Relaxed surfaces of CuGeAsTe (R3m)

Miller indices refer to the conventional cell with roughly a = 4.2 Å, c = 20.4 Å. A slab's termination, or an adsorbate's site, needn't be the most stable one. Unless it was free, the lattice is the bulk crystal's, which may come from another functional.

A (0001) slab (2 As, 2 Cu, 2 Ge and 2 Te atoms), relaxed in r2SCAN+rVV10 with the first 5 atoms held:
8
Lattice="4.0927 0 0 -2.0463 3.5443 0 0 0 25.2756" pbc="T T F"
As 0 0 5.819
Ge 2.046 1.181 6.821
Te 2.046 1.181 9.439
Cu 0 2.363 10.22
As 0 2.363 12.556
Ge 0 0 13.481
Te 0 0 16.148
Cu 2.046 1.181 16.27

A (0001) slab with CO2H added as an adsorbate (6 As, 1 C, 6 Cu, 6 Ge, 1 H, 2 O and 6 Te atoms), relaxed in r2SCAN+rVV10 with the first 15 atoms held:
28
Lattice="0 7.0887 0 -6.139 3.5443 0 0 0 25.2756" pbc="T T F"
As 0 0 5.819
As -2.046 3.544 5.819
As -4.093 7.089 5.819
Ge -2.046 1.181 6.821
Ge -4.093 4.726 6.821
Ge 0 4.726 6.821
Te -2.046 1.181 9.439
Te -4.093 4.726 9.439
Te 0 4.726 9.439
Cu -4.093 2.363 10.22
Cu 0 2.363 10.22
Cu -2.046 5.907 10.22
As -4.093 2.363 12.556
As 0 2.363 12.556
As -2.046 5.907 12.556
Ge -2.017 3.567 13.488
Ge -4.062 7.094 13.453
Ge -0.11 7.044 13.838
Cu -1.179 0.773 15.972
Te -1.48 3.723 16.045
Te -3.72 7.425 16.006
Cu -5.886 9.3 15.95
Cu -3.641 4.917 16.636
Te -5.633 4.107 17.912
H -3.341 2.7 18.675
C -5.141 9.189 18.773
O -3.836 9.028 19.02
O -5.962 8.373 19.055

A (0001) slab with CO2H added as an adsorbate (6 As, 1 C, 6 Cu, 6 Ge, 1 H, 2 O and 6 Te atoms), relaxed in r2SCAN+rVV10 with the first 15 atoms held:
28
Lattice="0 7.0887 0 -6.139 3.5443 0 0 0 25.2756" pbc="T T F"
As 0 0 5.819
As -2.046 3.544 5.819
As -4.093 7.089 5.819
Ge -2.046 1.181 6.821
Ge -4.093 4.726 6.821
Ge 0 4.726 6.821
Te -2.046 1.181 9.439
Te -4.093 4.726 9.439
Te 0 4.726 9.439
Cu -4.093 2.363 10.22
Cu 0 2.363 10.22
Cu -2.046 5.907 10.22
As -4.093 2.363 12.556
As 0 2.363 12.556
As -2.046 5.907 12.556
Ge -2.036 3.516 13.465
Ge -4.096 7.053 13.482
Ge -0.019 0.117 13.837
Te -2.15 3.057 16.021
Cu -4.92 4.059 15.95
Te -3.939 6.534 16.04
Cu -1.327 7.703 15.969
Cu -6.081 7.769 16.62
Te -0.165 6.366 17.896
C -4.364 3.229 18.85
O -3.553 2.392 19.117
O -4.25 4.537 19.14
H -3.389 4.662 19.577

A (0001) slab (6 As, 6 Cu, 6 Ge and 6 Te atoms), relaxed in r2SCAN+rVV10 with the first 15 atoms held:
24
Lattice="0 7.0887 0 -6.139 3.5443 0 0 0 25.2756" pbc="T T F"
As 0 0 5.819
As -2.046 3.544 5.819
As -4.093 7.089 5.819
Ge -2.046 1.181 6.821
Ge -4.093 4.726 6.821
Ge 0 4.726 6.821
Te -2.046 1.181 9.439
Te -4.093 4.726 9.439
Te 0 4.726 9.439
Cu -4.093 2.363 10.22
Cu 0 2.363 10.22
Cu -2.046 5.907 10.22
As -4.093 2.363 12.556
As 0 2.363 12.556
As -2.046 5.907 12.556
Ge -2.026 3.575 13.444
Ge -4.055 7.092 13.445
Ge -0.113 7.021 13.863
Cu -1.117 1.124 15.962
Te -1.446 3.797 15.986
Te -3.579 7.491 15.986
Cu -5.732 9.117 15.958
Cu -3.598 5.017 16.511
Te -5.504 3.917 17.589

A (0001) slab with CO2H added as an adsorbate (6 As, 1 C, 6 Cu, 6 Ge, 1 H, 2 O and 6 Te atoms), relaxed in r2SCAN+rVV10 with the first 15 atoms held:
28
Lattice="0 7.0887 0 -6.139 3.5443 0 0 0 25.2756" pbc="T T F"
As 0 0 5.819
As -2.046 3.544 5.819
As -4.093 7.089 5.819
Ge -2.046 1.181 6.821
Ge -4.093 4.726 6.821
Ge 0 4.726 6.821
Te -2.046 1.181 9.439
Te -4.093 4.726 9.439
Te 0 4.726 9.439
Cu -4.093 2.363 10.22
Cu 0 2.363 10.22
Cu -2.046 5.907 10.22
As -4.093 2.363 12.556
As 0 2.363 12.556
As -2.046 5.907 12.556
Ge -6.125 3.547 13.516
Ge -2.061 3.547 13.516
Ge -4.093 7.073 13.587
Te -6.065 3.548 16.148
Te -2.121 3.548 16.148
Te -4.093 6.957 16.229
Cu -6.137 8.231 16.289
Cu -2.049 8.231 16.289
Cu -4.093 4.646 17.142
O -4.093 7.163 18.851
O -4.093 4.914 19.034
C -4.093 6.099 19.494
H -4.093 6.163 20.596

A (0001) slab with CO2H added as an adsorbate (6 As, 1 C, 6 Cu, 6 Ge, 1 H, 2 O and 6 Te atoms), relaxed in r2SCAN+rVV10 with the first 15 atoms held:
28
Lattice="0 7.0887 0 -6.139 3.5443 0 0 0 25.2756" pbc="T T F"
As 0 0 5.819
As -2.046 3.544 5.819
As -4.093 7.089 5.819
Ge -2.046 1.181 6.821
Ge -4.093 4.726 6.821
Ge 0 4.726 6.821
Te -2.046 1.181 9.439
Te -4.093 4.726 9.439
Te 0 4.726 9.439
Cu -4.093 2.363 10.22
Cu 0 2.363 10.22
Cu -2.046 5.907 10.22
As -4.093 2.363 12.556
As 0 2.363 12.556
As -2.046 5.907 12.556
Ge 0 7.082 13.407
Ge -2.07 3.547 13.587
Ge -4.069 7.091 13.588
Te -0.003 7.07 15.947
Te -2.169 3.536 16.24
Cu -0.004 4.654 16.236
Te -3.977 7.08 16.243
Cu -1.897 1.178 17.003
Cu -4.249 4.723 17.005
O -1.146 1.248 18.82
O -5.005 4.786 18.821
C -0.007 1.26 19.352
H -0.007 1.293 20.454

A (0001) slab (6 As, 6 Cu, 6 Ge and 6 Te atoms), relaxed in r2SCAN+rVV10 with the first 15 atoms held:
24
Lattice="0 7.0887 0 -6.139 3.5443 0 0 0 25.2756" pbc="T T F"
As 0 0 5.819
As -2.046 3.544 5.819
As -4.093 7.089 5.819
Ge -2.046 1.181 6.821
Ge -4.093 4.726 6.821
Ge 0 4.726 6.821
Te -2.046 1.181 9.439
Te -4.093 4.726 9.439
Te 0 4.726 9.439
Cu -4.093 2.363 10.22
Cu 0 2.363 10.22
Cu -2.046 5.907 10.22
As -4.093 2.363 12.556
As 0 2.363 12.556
As -2.046 5.907 12.556
Ge 0 0 13.488
Ge -2.046 3.544 13.494
Ge -4.093 7.089 13.494
Te 0 0.004 16.143
Te -2.046 3.548 16.155
Te -4.093 7.092 16.155
Cu -2.046 1.184 16.28
Cu -4.093 4.729 16.28
Cu 0 4.73 16.274

A (0001) slab (6 As, 6 Cu, 6 Ge and 6 Te atoms), relaxed in HSE06+D4 with the first 15 atoms held:
24
Lattice="0 7.0887 0 -6.139 3.5443 0 0 0 25.2756" pbc="T T F"
As 0 0 5.819
As -2.046 3.544 5.819
As -4.093 7.089 5.819
Ge -2.046 1.181 6.821
Ge -4.093 4.726 6.821
Ge 0 4.726 6.821
Te -2.046 1.181 9.439
Te -4.093 4.726 9.439
Te 0 4.726 9.439
Cu -4.093 2.363 10.22
Cu 0 2.363 10.22
Cu -2.046 5.907 10.22
As -4.093 2.363 12.556
As 0 2.363 12.556
As -2.046 5.907 12.556
Ge -2.044 3.575 13.498
Ge -4.066 7.076 13.497
Ge -0.033 7.07 13.586
Cu -1.185 1.624 15.079
Cu -5.327 8.797 15.083
Cu -3.438 5.105 15.913
Te -1.224 3.992 15.966
Te -3.294 7.58 15.964
Te -5.533 3.897 16.312

A (0001) slab with CO2H added as an adsorbate (6 As, 1 C, 6 Cu, 6 Ge, 1 H, 2 O and 6 Te atoms), relaxed in HSE06+D4 with the first 15 atoms held:
28
Lattice="0 7.0887 0 -6.139 3.5443 0 0 0 25.2756" pbc="T T F"
As 0 0 5.819
As -2.046 3.544 5.819
As -4.093 7.089 5.819
Ge -2.046 1.181 6.821
Ge -4.093 4.726 6.821
Ge 0 4.726 6.821
Te -2.046 1.181 9.439
Te -4.093 4.726 9.439
Te 0 4.726 9.439
Cu -4.093 2.363 10.22
Cu 0 2.363 10.22
Cu -2.046 5.907 10.22
As -4.093 2.363 12.556
As 0 2.363 12.556
As -2.046 5.907 12.556
Ge -4.061 7.093 13.45
Ge -2.017 3.566 13.474
Ge -0.09 7.058 13.775
Cu -1.171 0.854 15.934
Cu -5.827 9.295 15.896
Te -1.436 3.7 15.987
Te -3.708 7.434 15.973
Cu -3.582 4.915 16.616
Te -5.607 4.106 17.866
H -3.362 2.699 18.707
C -5.171 9.224 18.758
O -6.007 8.426 19.026
O -3.88 9.036 19.024

A (0001) slab with CO2H added as an adsorbate (6 As, 1 C, 6 Cu, 6 Ge, 1 H, 2 O and 6 Te atoms), relaxed in HSE06+D4 with the first 15 atoms held:
28
Lattice="0 7.0887 0 -6.139 3.5443 0 0 0 25.2756" pbc="T T F"
As 0 0 5.819
As -2.046 3.544 5.819
As -4.093 7.089 5.819
Ge -2.046 1.181 6.821
Ge -4.093 4.726 6.821
Ge 0 4.726 6.821
Te -2.046 1.181 9.439
Te -4.093 4.726 9.439
Te 0 4.726 9.439
Cu -4.093 2.363 10.22
Cu 0 2.363 10.22
Cu -2.046 5.907 10.22
As -4.093 2.363 12.556
As 0 2.363 12.556
As -2.046 5.907 12.556
Ge 0 7.082 13.411
Ge -2.07 3.547 13.559
Ge -4.068 7.091 13.559
Te -6.137 3.543 15.919
Te -2.181 3.562 16.155
Te -3.954 7.107 16.155
Cu -6.137 8.202 16.215
Cu -1.885 1.221 16.98
Cu -4.249 4.765 16.979
O -1.128 1.318 18.804
O -5.001 4.863 18.805
C -6.134 4.888 19.334
H -6.135 4.941 20.436
